Relaxed structures: R-3m Sb(0001) on P42/mnm MoO2(101)

7 cells of Sb(0001) on 4 of MoO2(101), with [5-4-10] along [10-1]; the film is strained by −1.0% and −2.1% in the plane and +2.0% along its normal. The learned potential PET-MAD placed the film on the substrate, for up to three pairs of terminations. DFT then relaxed up to 6 Å on each side of the interface, with the rest of the substrate held and the rest of the film rigid, and the same atoms of each slab alone.

The interface (Mo40O80Sb56), relaxed in r2SCAN+rVV10:
176
Lattice="0 11.2157 0 -9.8239 -5.6079 0 0 0 40.32" pbc="T T F"
O -8.702 -4.188 7.14
O -8.486 -1.38 7.141
O -3.574 -1.38 7.141
O -8.702 1.42 7.14
O -3.791 1.42 7.14
O -8.486 4.228 7.141
O -3.574 4.228 7.141
O -3.791 7.028 7.14
Mo -7.523 -2.96 7.878
Mo -9.663 -0.155 7.878
Mo -4.751 -0.155 7.878
Mo -7.523 2.648 7.878
Mo -2.611 2.648 7.878
Mo -9.663 5.453 7.878
Mo -4.751 5.453 7.878
Mo -2.611 8.256 7.878
O -6.011 -1.676 8.338
O -6.268 1.129 8.339
O -1.356 1.129 8.339
O -6.011 3.932 8.338
O -1.099 3.932 8.338
O -6.268 6.737 8.339
O -1.356 6.737 8.339
O -1.099 9.54 8.338
O -8.448 -2.546 9.489
O -8.743 0.258 9.492
O -3.831 0.258 9.492
O -8.448 3.062 9.489
O -3.536 3.062 9.489
O -8.743 5.865 9.492
O -3.831 5.866 9.492
O -3.536 8.67 9.489
Mo -4.974 -1.311 10.048
Mo -4.974 4.297 10.048
Mo -0.062 4.297 10.048
Mo -0.062 9.905 10.048
Mo -7.304 -4.114 10.052
Mo -7.304 1.494 10.052
Mo -2.392 1.494 10.052
Mo -2.392 7.102 10.052
O -5.9 -2.975 10.809
O -6.377 -0.17 10.81
O -1.465 -0.17 10.81
O -5.9 2.633 10.809
O -0.988 2.633 10.809
O -6.377 5.438 10.81
O -1.465 5.438 10.81
O -0.988 8.241 10.809
O -8.349 -4.14 11.838
O -8.839 -1.339 11.84
O -3.927 -1.339 11.84
O -8.349 1.468 11.838
O -3.437 1.468 11.838
O -8.839 4.268 11.84
O -3.927 4.268 11.84
O -3.437 7.076 11.838
Mo -7.368 -0.193 12.584
Mo -2.456 -0.193 12.584
Mo -4.912 2.611 12.584
Mo 0 2.611 12.584
Mo -7.368 5.415 12.584
Mo -2.456 5.415 12.584
Mo -4.912 8.219 12.584
Mo 0 8.219 12.584
O -6.31 -1.781 13.13
O -5.961 1.023 13.145
O -6.316 3.825 13.148
O -1.4 3.827 13.147
O -5.971 6.633 13.144
O -1.062 6.634 13.123
O -1.4 9.439 13.143
O -1.052 1.024 13.155
O -8.766 -2.556 14.221
O -8.417 0.245 14.21
O -3.494 0.262 14.23
O -8.785 3.051 14.215
O -3.864 3.064 14.229
O -8.416 5.857 14.225
O -3.504 5.859 14.219
O -3.865 8.668 14.222
Mo -9.818 -4.138 14.803
Mo -7.334 -1.33 14.78
Mo -2.428 -1.323 14.796
Mo -4.927 1.48 14.792
Mo -7.379 4.261 14.786
Mo -2.427 4.291 14.786
Mo -4.936 7.093 14.786
Mo -0.035 7.08 14.763
O -6.407 -3.033 15.491
O -5.843 -0.247 15.481
O -0.938 -0.234 15.503
O -6.439 2.547 15.482
O -1.501 2.573 15.508
O -5.867 5.367 15.492
O -0.935 5.376 15.46
O -1.505 8.18 15.484
O -8.86 1.498 16.518
O -8.802 -4.082 16.631
O -8.297 -1.286 16.572
O -3.439 -1.27 16.595
O -3.901 1.55 16.623
O -8.397 4.301 16.602
O -3.92 7.114 16.568
O -3.425 4.332 16.652
Mo -9.81 -0.323 17.304
Mo -4.939 -0.278 17.311
Mo -7.365 2.464 17.299
Mo -2.364 2.507 17.294
Mo -5.017 5.247 17.266
Mo -2.412 8.032 17.33
Mo -7.271 -3.102 17.367
Mo -0.099 10.867 17.382
O -5.967 -1.781 17.739
O -6.268 1.017 17.701
O -1.363 1.01 17.74
O -6.07 3.77 17.687
O -0.957 3.801 17.694
O -1.34 6.567 17.711
O -6.196 6.616 17.757
O -1.161 9.386 17.758
Sb -8.741 1.023 19.591
Sb -7.529 -2.782 20.145
Sb -4.404 0.405 20.091
Sb -3.21 7.767 20.055
Sb -1.987 3.525 20.193
Sb -9.817 5.258 20.244
Sb -5.835 4.522 20.402
Sb -6.908 -0.279 21.389
Sb -1.23 6.112 21.354
Sb -2.489 -1.135 21.579
Sb -9.789 -3.501 21.733
Sb -5.52 7.015 21.737
Sb -4.108 2.802 21.902
Sb -8.161 3.604 21.876
Sb -7.785 5.994 23.92
Sb -4.965 -1.908 24.036
Sb -9.146 -1.119 24.035
Sb -3.546 5.282 24.002
Sb -0.731 8.487 24.014
Sb -2.16 1.273 24.052
Sb -6.37 2.074 24.068
Sb -7.29 -2.707 25.569
Sb -4.483 0.497 25.569
Sb -8.693 1.298 25.569
Sb -1.676 3.702 25.569
Sb -5.886 4.503 25.569
Sb -3.079 7.708 25.569
Sb -0.273 10.912 25.569
Sb -9.629 -3.508 27.876
Sb -2.611 -1.105 27.876
Sb -6.822 -0.304 27.876
Sb -4.015 2.901 27.876
Sb -8.225 3.702 27.876
Sb -1.208 6.105 27.876
Sb -5.418 6.906 27.876
Sb -4.943 -1.898 29.398
Sb -9.153 -1.097 29.398
Sb -2.136 1.307 29.398
Sb -6.346 2.108 29.398
Sb -3.539 5.312 29.398
Sb -7.749 6.114 29.398
Sb -0.732 8.517 29.398
Sb -7.278 -2.686 31.759
Sb -4.471 0.519 31.759
Sb -8.681 1.32 31.759
Sb -1.664 3.723 31.759
Sb -5.874 4.524 31.759
Sb -3.068 7.729 31.759
Sb -0.261 10.933 31.759
Sb -9.616 -3.484 33.29
Sb -2.599 -1.08 33.29
Sb -6.809 -0.279 33.29
Sb -4.003 2.925 33.29
Sb -8.213 3.726 33.29
Sb -1.196 6.13 33.29
Sb -5.406 6.931 33.29

The strained slab of R-3m Sb(0001) alone (Sb56), relaxed in r2SCAN+rVV10:
56
Lattice="0 11.2157 0 -9.8239 -5.6079 0 0 0 26.88" pbc="T T F"
Sb -7.303 -2.673 6.865
Sb -4.496 0.531 6.865
Sb -8.707 1.333 6.865
Sb -1.69 3.736 6.865
Sb -5.9 4.537 6.865
Sb -3.093 7.742 6.865
Sb -0.286 10.946 6.865
Sb -9.639 -3.466 8.404
Sb -2.622 -1.063 8.404
Sb -6.832 -0.262 8.404
Sb -4.026 2.943 8.404
Sb -8.236 3.744 8.404
Sb -1.219 6.147 8.404
Sb -5.429 6.948 8.404
Sb -4.962 -1.847 10.757
Sb -9.172 -1.046 10.757
Sb -2.155 1.358 10.757
Sb -6.365 2.159 10.757
Sb -3.559 5.363 10.757
Sb -7.769 6.164 10.757
Sb -0.752 8.568 10.757
Sb -7.296 -2.638 12.289
Sb -4.49 0.567 12.289
Sb -8.7 1.368 12.289
Sb -1.683 3.771 12.289
Sb -5.893 4.573 12.289
Sb -3.086 7.777 12.289
Sb -0.279 10.982 12.289
Sb -9.636 -3.439 14.596
Sb -2.618 -1.035 14.596
Sb -6.829 -0.234 14.596
Sb -4.022 2.97 14.596
Sb -8.232 3.771 14.596
Sb -1.215 6.175 14.596
Sb -5.425 6.976 14.596
Sb -4.949 -1.828 16.118
Sb -9.16 -1.027 16.118
Sb -2.143 1.376 16.118
Sb -6.353 2.178 16.118
Sb -3.546 5.382 16.118
Sb -7.756 6.183 16.118
Sb -0.739 8.586 16.118
Sb -7.285 -2.616 18.479
Sb -4.478 0.588 18.479
Sb -8.688 1.389 18.479
Sb -1.671 3.793 18.479
Sb -5.881 4.594 18.479
Sb -3.075 7.798 18.479
Sb -0.268 11.003 18.479
Sb -9.623 -3.414 20.01
Sb -2.606 -1.011 20.01
Sb -6.816 -0.209 20.01
Sb -4.01 2.995 20.01
Sb -8.22 3.796 20.01
Sb -1.203 6.2 20.01
Sb -5.413 7.001 20.01
